Relaxed structures: RbAsS2

In RbAsS2, a fraction x of the As atoms was replaced by P. Every composition used one cell of 8 atoms with 2 of these sites, and the atoms and the lattice relaxed.

RbAsS2 (Cc), relaxed in HSE06 (our DFT code):
{"group": "Cc", "cell": {"a": 13.566, "b": 6.701, "c": 6.24, "beta": 108.87}, "sites": [["As", "4a", 0.2137, 0.3135, 0.2208], ["Rb", "4a", 0.4871, 0.2738, 0.0405], ["S", "4a", 0.0471, 0.2855, 0.0852], ["S", "4a", 0.2553, 0.375, 0.6073]]}

RbAsS2 (Cc), relaxed in optPBE-vdW (VASP):
{"group": "Cc", "cell": {"a": 13.142, "b": 6.519, "c": 6.304, "beta": 107.22}, "sites": [["As", "4a", 0.2178, 0.3033, 0.2151], ["Rb", "4a", 0.4817, 0.2665, 0.0453], ["S", "4a", 0.0454, 0.2708, 0.0863], ["S", "4a", 0.2583, 0.3618, 0.607]]}

Rb2AsPS4 (P1), relaxed in PBEsol (our DFT code):
8
Lattice="6.8832 -3.0641 3.4137 6.7391 -3.0901 -3.1354 -1.162 6.0207 0.0022" pbc="T T T"
Rb 5.917 -0.558 -1.578
S 6.193 2.603 -1.219
As 9.48 -3.118 -1.088
S 9.285 0.815 -0.634
S 9.885 -2.002 0.982
P 8.929 -0.082 1.339
S 6.924 -0.314 1.588
Rb 5.653 2.582 2.015

Rb2AsPS4 (P1), relaxed in r2SCAN (our DFT code):
8
Lattice="7.01 -3.0689 3.4494 6.8486 -3.0933 -3.1372 -1.1739 6.0465 -0.0021" pbc="T T T"
Rb 5.979 -0.558 -1.55
S 6.356 2.642 -1.223
As 9.647 -3.12 -1.077
S 9.433 0.832 -0.623
S 10.042 -2.003 0.999
P 9.098 -0.073 1.357
S 7.103 -0.294 1.631
Rb 5.73 2.592 2.04

Rb2AsPS4 (P1), relaxed in optPBE-vdW (VASP):
8
Lattice="7.095 -2.9801 3.7317 6.6 -3.0757 -2.7842 -1.0922 6.1006 0.0035" pbc="T T T"
Rb 5.729 -0.445 -0.866
As 9.448 -3.104 -0.793
S 6.19 2.785 -0.748
S 9.222 0.767 -0.475
S 10.038 -1.996 1.293
P 9.185 0.048 1.633
S 7.229 -0.08 2.2
Rb 5.947 2.851 2.517

Rb2AsPS4 (P1), relaxed in LDA (CP2K):
8
Lattice="6.7293 -3.0922 3.3107 6.5893 -3.1134 -3.0385 -1.195 5.9393 -0.0003" pbc="T T T"
Rb 5.752 -0.623 -1.504
S 5.98 2.496 -1.243
As 9.294 -3.145 -1.086
S 9.036 0.682 -0.655
S 9.659 -2.073 1.013
P 8.701 -0.154 1.332
S 6.709 -0.391 1.596
Rb 5.446 2.463 1.909

RbPS2 (Cc), relaxed in PBEsol (our DFT code):
{"group": "Cc", "cell": {"a": 12.6, "b": 6.547, "c": 6.024, "beta": 105.16}, "sites": [["P", "4a", 0.2154, 0.3201, 0.2154], ["Rb", "4a", 0.476, 0.2726, 0.0559], ["S", "4a", 0.0501, 0.2866, 0.0986], ["S", "4a", 0.2616, 0.3827, 0.584]]}

RbPS2 (Cc), relaxed in r2SCAN (our DFT code):
{"group": "Cc", "cell": {"a": 12.817, "b": 6.577, "c": 6.052, "beta": 104.99}, "sites": [["P", "4a", 0.2156, 0.3202, 0.2164], ["Rb", "4a", 0.4733, 0.2709, 0.054], ["S", "4a", 0.054, 0.2841, 0.0999], ["S", "4a", 0.2603, 0.3829, 0.5834]]}

RbPS2 (Cc), relaxed in optPBE-vdW (VASP):
{"group": "Cc", "cell": {"a": 12.849, "b": 6.448, "c": 6.106, "beta": 105.02}, "sites": [["P", "4a", 0.2168, 0.3118, 0.2159], ["Rb", "4a", 0.4721, 0.2634, 0.0523], ["S", "4a", 0.0546, 0.2718, 0.0987], ["S", "4a", 0.2597, 0.3757, 0.5869]]}
